Relaxed crystal structures

LuTl (Pm-3m), relaxed in r2SCAN:
{"group": "Pm-3m", "cell": {"a": 3.71}, "sites": [["Lu", "1a", 0, 0, 0], ["Tl", "1b", 0.5, 0.5, 0.5]]}

LuTlH3 (Pm-3m), relaxed in r2SCAN:
{"group": "Pm-3m", "cell": {"a": 4.079}, "sites": [["Lu", "1a", 0, 0, 0], ["Tl", "1b", 0.5, 0.5, 0.5], ["H", "3c", 0, 0.5, 0.5]]}

LuRh (Pm-3m), relaxed in r2SCAN:
{"group": "Pm-3m", "cell": {"a": 3.333}, "sites": [["Lu", "1a", 0, 0, 0], ["Rh", "1b", 0.5, 0.5, 0.5]]}

LuRhH3 (P4/nmm), relaxed in r2SCAN:
{"group": "P4/nmm", "origin": 2, "cell": {"a": 5.023, "c": 3.745}, "sites": [["Lu", "2a", 0.75, 0.25, 0], ["Rh", "2c", 0.25, 0.25, 0.4091], ["H", "2c", 0.25, 0.25, 0.9582], ["H", "4e", 0, 0, 0.5]]}

LuOs (Pm-3m), relaxed in r2SCAN:
{"group": "Pm-3m", "cell": {"a": 3.321}, "sites": [["Lu", "1a", 0, 0, 0], ["Os", "1b", 0.5, 0.5, 0.5]]}

LuAu (Pm-3m), relaxed in r2SCAN:
{"group": "Pm-3m", "cell": {"a": 3.504}, "sites": [["Lu", "1a", 0, 0, 0], ["Au", "1b", 0.5, 0.5, 0.5]]}

LuAgH2 (P4mm), relaxed in r2SCAN:
{"group": "P4mm", "cell": {"a": 3.38, "c": 4.558}, "sites": [["Lu", "1a", 0, 0, 0], ["Ag", "1b", 0.5, 0.5, 0.4416], ["H", "2c", 0.5, 0, 0.7376]]}

LuAg (Pm-3m), relaxed in r2SCAN:
{"group": "Pm-3m", "cell": {"a": 3.537}, "sites": [["Lu", "1a", 0, 0, 0], ["Ag", "1b", 0.5, 0.5, 0.5]]}
